Relaxed structures: At2Br

In At2Br, every Br atom was replaced by Cl or I. Each began in the structure of At2Br, and the atoms and the lattice relaxed within its symmetry.

At2Br (C2), relaxed in rVV10 (our DFT code):
{"group": "C2", "cell": {"a": 7.554, "b": 4.661, "c": 14.386, "beta": 95.18}, "sites": [["At", "2a", 0, 0.0653, 0], ["At", "2b", 0, 0.3549, 0.5], ["At", "4c", 0.0648, 0.6653, 0.1724], ["Br", "4c", 0.1861, 0.3163, 0.338]]}

At2Cl (C2), relaxed in LDA (CP2K):
{"group": "C2", "cell": {"a": 7.306, "b": 4.585, "c": 13.4, "beta": 97.22}, "sites": [["At", "2a", 0, 0.0993, 0], ["At", "2b", 0, 0.3308, 0.5], ["At", "4c", 0.066, 0.6744, 0.1773], ["Cl", "4c", 0.1781, 0.3022, 0.3406]]}

At2I (C2), relaxed in r2SCAN+D3(BJ) (our DFT code):
{"group": "C2", "cell": {"a": 7.947, "b": 4.641, "c": 15.124, "beta": 91.31}, "sites": [["At", "2a", 0, 0.0047, 0], ["At", "2b", 0, 0.3952, 0.5], ["At", "4c", 0.07, 0.6461, 0.1672], ["I", "4c", 0.1963, 0.3456, 0.3343]]}

At2I (C2), relaxed in LDA (CP2K):
{"group": "C2", "cell": {"a": 7.783, "b": 4.533, "c": 14.616, "beta": 91.2}, "sites": [["At", "2a", 0, 0.059, 0], ["At", "2b", 0, 0.3726, 0.5], ["At", "4c", 0.0787, 0.6562, 0.1675], ["I", "4c", 0.2226, 0.3197, 0.3345]]}

At2Cl (C2), held on the lattice of At2Br, relaxed in rVV10 (our DFT code):
{"group": "C2", "cell": {"a": 7.539, "b": 4.656, "c": 14.381, "beta": 95.2}, "sites": [["At", "2a", 0, 0.0423, 0], ["At", "2b", 0, 0.3688, 0.5], ["At", "4c", 0.056, 0.6562, 0.1754], ["Cl", "4c", 0.1561, 0.3299, 0.3396]]}

At2Cl (C2), held on the lattice of At2Br, relaxed in r2SCAN+D3(BJ) (our DFT code):
{"group": "C2", "cell": {"a": 7.586, "b": 4.781, "c": 14.253, "beta": 95.53}, "sites": [["At", "2a", 0, 0.0087, 0], ["At", "2b", 0, 0.3843, 0.5], ["At", "4c", 0.053, 0.6504, 0.1754], ["Cl", "4c", 0.1439, 0.3447, 0.3386]]}

At2Cl (C2), held on the lattice of At2Br, relaxed in LDA (CP2K):
{"group": "C2", "cell": {"a": 7.475, "b": 4.54, "c": 13.992, "beta": 94.72}, "sites": [["At", "2a", 0, 0.0647, 0], ["At", "2b", 0, 0.359, 0.5], ["At", "4c", 0.0582, 0.6583, 0.1753], ["Cl", "4c", 0.164, 0.3215, 0.3394]]}
